Relaxed structures from a DFT study of the aqueous equilibrium [NbOCl(OH)3(H2O)]⁻ ⇌ [NbOCl(OH)4]²⁻ + H⁺

They can include metastable forms and fragments. Learned potentials proposed many of the starting structures.

A dissolved species (1 Cl, 4 H, 1 Nb and 5 O atoms, charge -2, singlet), relaxed in B3LYP-D4 in a continuum of water:
11
pbc="F F F"
Nb 0.14 -0.068 -0.631
Cl -0.795 0.726 2.05
O 1.895 -0.526 0.32
O 0.496 -0.492 -2.296
O 0.817 1.81 -0.543
O -0.52 -1.825 0.086
O -1.76 0.55 -0.929
H 1.928 -1.42 0.689
H 0.745 2.229 0.329
H -0.764 -1.8 1.024
H -2.184 0.818 -0.098

A dissolved species (1 Cl, 2 H, 1 Nb and 4 O atoms, charge -2, singlet), relaxed in B3LYP-D4 in a continuum of water:
8
pbc="F F F"
Nb 0.584 0.113 -0.207
Cl -1.681 -0.546 1.39
O 1.622 0.589 -1.577
O -0.038 -1.632 -0.975
O 1.692 -0.154 1.17
O -0.377 1.863 -0.021
H -0.718 -2.046 -0.42
H -1.084 1.814 0.642

A dissolved species (1 Cl, 4 H, 1 Nb and 5 O atoms, charge -2, singlet), relaxed in B3LYP-D4 in a continuum of water:
11
pbc="F F F"
Nb 0.561 0.305 0.764
Cl -1.898 -1.055 0.423
O -0.085 0.292 -1.758
O 1.17 -1.534 0.16
O -0.757 1.835 0.593
O 0.624 0.11 2.544
O 2.04 1.203 0.326
H -0.919 -0.198 -1.624
H 0.487 -0.331 -2.235
H 0.461 -2.193 0.139
H -1.685 1.565 0.668

A dissolved species (1 Cl, 1 Nb and 3 O atoms, charge -2, singlet), relaxed in B3LYP-D4 in a continuum of water:
5
pbc="F F F"
Nb 0.087 -0.026 -0.089
Cl -1.579 0.499 1.608
O 1.431 -0.979 0.669
O 0.75 1.51 -0.785
O -0.689 -1.004 -1.403

A dissolved species (1 Cl, 2 H, 1 Nb and 4 O atoms, charge -2, singlet), relaxed in B3LYP-D4 in a continuum of water:
8
pbc="F F F"
Nb -0.176 -0.303 -0.357
Cl -2.603 0.439 0.343
O -0.344 0.489 -1.957
O 0.21 0.782 1.347
O -0.685 -2.019 -0.422
O 1.799 -0.679 -0.326
H 2.379 0.097 -0.356
H -0.58 1.194 1.728

A dissolved species with 12 outer waters (1 Cl, 28 H, 1 Nb and 17 O atoms, charge -2, singlet), relaxed in B3LYP-D4 in a continuum of water:
47
pbc="F F F"
Nb -0.758 0.194 -0.48
Cl -1.664 1.422 2.394
O 0.83 -0.289 0.714
O -0.341 -0.541 -2.033
O 0.228 1.936 -0.55
O -1.669 -1.337 0.385
O -2.431 1.103 -0.971
H 0.76 -1.078 1.286
H 0.97 2.109 0.062
H -1.701 -1.465 1.356
H -3.055 1.589 -0.385
O -1.369 -1.622 3.217
H -0.463 -1.938 3.011
H -1.328 -0.644 3.166
O 3.675 -2.593 1.645
H 3.528 -2.13 0.779
H 4.075 -3.445 1.412
O 3.035 -1.187 -0.608
H 2.625 -1.787 -1.266
H 2.247 -0.771 -0.171
O 0.964 -2.789 2.213
H 0.604 -3.223 1.403
H 1.941 -2.768 2.087
O -2.316 2.559 -3.322
H -2.434 2.042 -2.489
H -1.468 3.035 -3.166
O -0.289 -3.688 -0.101
H -0.852 -2.882 -0.012
H 0.291 -3.483 -0.866
O -4.1 2.485 0.786
H -4.906 1.983 0.98
H -3.462 2.218 1.487
O 2.352 1.825 1.415
H 1.867 0.97 1.291
H 1.9 2.256 2.173
O 1.286 -2.691 -2.224
H 0.683 -1.905 -2.279
H 1.335 -3.052 -3.121
O 0.157 3.646 -2.608
H 0.231 3.012 -1.842
H 0.847 3.369 -3.23
O -1.195 0.283 -4.551
H -1.633 1.112 -4.252
H -0.85 -0.087 -3.709
O 0.825 3.019 3.452
H 1.025 2.687 4.34
H 0.005 2.542 3.185

A dissolved species with 12 outer waters (1 Cl, 28 H, 1 Nb and 17 O atoms, charge -2, singlet), relaxed in B3LYP-D4 in a continuum of water:
47
pbc="F F F"
Nb -0.098 0.337 -0.574
Cl -1.377 1.401 2.122
O 1.418 -0.05 0.734
O 0.512 -0.314 -2.1
O 0.691 2.162 -0.552
O -0.943 -1.322 0.19
O -1.837 1.013 -1.184
H 1.39 -0.832 1.321
H 1.338 2.415 0.138
H -1.011 -1.453 1.16
H -2.644 1.127 -0.638
O 0.785 3.167 3.559
H 0.949 2.791 4.438
H 0.051 2.626 3.188
O 1.536 -2.447 2.263
H 1.377 -2.966 1.434
H 2.405 -2.714 2.595
O 0.75 -3.493 -0.134
H 1.397 -3.181 -0.81
H 0.077 -2.77 -0.11
O -3.587 -1.724 -0.285
H -3.839 -2.459 0.293
H -2.605 -1.626 -0.163
O 2.426 -2.32 -2.048
H 1.732 -1.639 -2.2
H 3.07 -1.835 -1.483
O 2.58 2.239 1.604
H 2.029 2.586 2.339
H 2.225 1.331 1.431
O -0.212 -0.356 -4.715
H -0.49 -1.262 -4.918
H 0.088 -0.388 -3.772
O 3.839 -0.591 -0.375
H 2.97 -0.345 0.041
H 4.37 -0.947 0.353
O -0.883 4.308 -1.117
H -0.288 5.071 -1.11
H -0.298 3.533 -0.912
O -1.001 -1.596 3.023
H -1.019 -0.616 2.978
H -0.055 -1.848 2.962
O -2.396 1.263 -3.878
H -1.692 0.705 -4.273
H -2.226 1.195 -2.909
O -4.077 0.883 0.535
H -4.022 -0.081 0.33
H -3.403 1.022 1.232
